Relaxed point defects in Ni4ScMg3Ti8O24 (R-3)

Each is one defect in a periodic cell, named by the atoms that it adds and removes. Nearby atoms may have rearranged, and its site needn't be the most stable one. Unless it was free, the lattice is the bulk crystal's, which may come from another functional.

One O vacancy (Mg6Ni8O47Sc2Ti16, net moment 14 μB), relaxed in r2SCAN:
79
Lattice="5.0465 8.7407 0 0 -17.4815 0 0 -29.1358 -9.2779" pbc="T T T"
Ti 0.003 -43.712 -8.972
Ti 2.535 -39.296 -8.968
Ti 2.505 -30.598 -8.961
Ti 5.044 -26.229 -8.886
O 1.857 -37.786 -8.178
O 4.333 -33.41 -8.181
O 1.55 -31.976 -8.163
O 4.202 -30.72 -8.151
O 1.817 -29.041 -8.161
O 1.685 -26.352 -8.183
O 4.336 -24.678 -8.151
O 1.539 -23.234 -8.186
O 4.218 -22.002 -8.172
O 4.081 -18.859 -8.167
O 1.691 -35.118 -8.144
O 4.055 -27.613 -8.134
Ni 2.51 -33.517 -7.219
Ni 0.002 -29.129 -7.217
Ni 2.533 -24.755 -7.222
Ni 4.943 -29.114 -7.101
Mg 2.491 -27.619 -6.752
Mg 0.003 -32.039 -6.701
Sc 0.002 -23.278 -6.708
Mg 2.501 -18.955 -6.702
O 0.87 -30.407 -5.783
O 0.726 -27.754 -5.76
O 3.345 -26.066 -5.76
O 0.964 -24.845 -5.752
O 3.231 -23.382 -5.753
O 0.872 -21.68 -5.76
O 3.507 -20.466 -5.751
O 0.655 -19.04 -5.753
O 3.223 -14.65 -5.769
O 0.968 -33.586 -5.741
O 3.357 -17.341 -5.747
Ti 2.575 -21.841 -4.913
Ti 5.038 -17.52 -4.917
Ti 5.02 -8.732 -4.923
Ti 2.458 -13.195 -4.846
Ti 0.013 -29.13 -4.364
Ti 2.544 -24.797 -4.363
Ti 2.488 -16.098 -4.367
Ti 0.043 -20.353 -4.349
O 4.078 -13.024 -3.551
O 1.705 -11.802 -3.557
O 4.306 -10.134 -3.553
O 1.828 -23.241 -3.526
O 1.705 -20.577 -3.507
O 4.349 -18.862 -3.528
O 1.533 -17.443 -3.526
O 4.201 -16.185 -3.525
O 1.85 -14.515 -3.499
O 1.546 -8.656 -3.526
O 4.211 -7.451 -3.525
O 4.101 -4.301 -3.543
Sc 0.003 -23.304 -2.566
Mg 2.533 -18.951 -2.568
Mg 0.005 -14.579 -2.578
Mg 2.52 -10.198 -2.584
Ni 0.002 -8.757 -2.061
Ni 5.045 -8.748 -2.067
Ni 2.55 -4.368 -2.052
Ni 2.523 -13.097 -2.046
O 0.976 -19.009 -1.108
O 0.836 -15.877 -1.113
O 3.508 -14.631 -1.091
O 0.713 -13.188 -1.138
O 3.369 -11.497 -1.121
O 0.985 -10.262 -1.127
O 3.239 -8.82 -1.119
O 0.828 -7.134 -1.091
O 3.506 -5.9 -1.109
O 0.722 -4.461 -1.094
O 3.36 -2.753 -1.112
O 3.235 -0.079 -1.117
Ti 0.013 -11.653 -0.376
Ti 2.542 -7.291 -0.307
Ti 2.514 1.433 -0.321
Ti 5.033 5.843 -0.31
